Relaxed crystal structures

Pr3InO (Pm-3m), relaxed in PBE:
{"group": "Pm-3m", "cell": {"a": 5.038}, "sites": [["Pr", "3c", 0, 0.5, 0.5], ["In", "1a", 0, 0, 0], ["O", "1b", 0.5, 0.5, 0.5]]}

Tm3AuO (Pm-3m), relaxed in PBE:
{"group": "Pm-3m", "cell": {"a": 4.626}, "sites": [["Tm", "3c", 0, 0.5, 0.5], ["Au", "1a", 0, 0, 0], ["O", "1b", 0.5, 0.5, 0.5]]}

Tm3GeO (Pm-3m), relaxed in PBE:
{"group": "Pm-3m", "cell": {"a": 4.601}, "sites": [["Tm", "3c", 0, 0.5, 0.5], ["Ge", "1a", 0, 0, 0], ["O", "1b", 0.5, 0.5, 0.5]]}

Sc3SnO (Pm-3m), relaxed in PBE:
{"group": "Pm-3m", "cell": {"a": 4.453}, "sites": [["Sc", "3c", 0, 0.5, 0.5], ["Sn", "1a", 0, 0, 0], ["O", "1b", 0.5, 0.5, 0.5]]}

Ca3PtO (Pm-3m), relaxed in PBE:
{"group": "Pm-3m", "cell": {"a": 4.703}, "sites": [["Ca", "3c", 0, 0.5, 0.5], ["Pt", "1a", 0, 0, 0], ["O", "1b", 0.5, 0.5, 0.5]]}

La3AlO (Pm-3m), relaxed in PBE:
{"group": "Pm-3m", "cell": {"a": 5.042}, "sites": [["La", "3c", 0, 0.5, 0.5], ["Al", "1a", 0, 0, 0], ["O", "1b", 0.5, 0.5, 0.5]]}

Lu3AlO (Pm-3m), relaxed in PBE:
{"group": "Pm-3m", "cell": {"a": 4.609}, "sites": [["Lu", "3c", 0, 0.5, 0.5], ["Al", "1a", 0, 0, 0], ["O", "1b", 0.5, 0.5, 0.5]]}

Lu3InO (Pm-3m), relaxed in PBE:
{"group": "Pm-3m", "cell": {"a": 4.674}, "sites": [["Lu", "3c", 0, 0.5, 0.5], ["In", "1a", 0, 0, 0], ["O", "1b", 0.5, 0.5, 0.5]]}

Sc3PbO (Pm-3m), relaxed in PBE:
{"group": "Pm-3m", "cell": {"a": 4.488}, "sites": [["Sc", "3c", 0, 0.5, 0.5], ["Pb", "1a", 0, 0, 0], ["O", "1b", 0.5, 0.5, 0.5]]}

Sc4O (Pm-3m), relaxed in PBE:
{"group": "Pm-3m", "cell": {"a": 4.559}, "sites": [["Sc", "3c", 0, 0.5, 0.5], ["Sc", "1a", 0, 0, 0], ["O", "1b", 0.5, 0.5, 0.5]]}
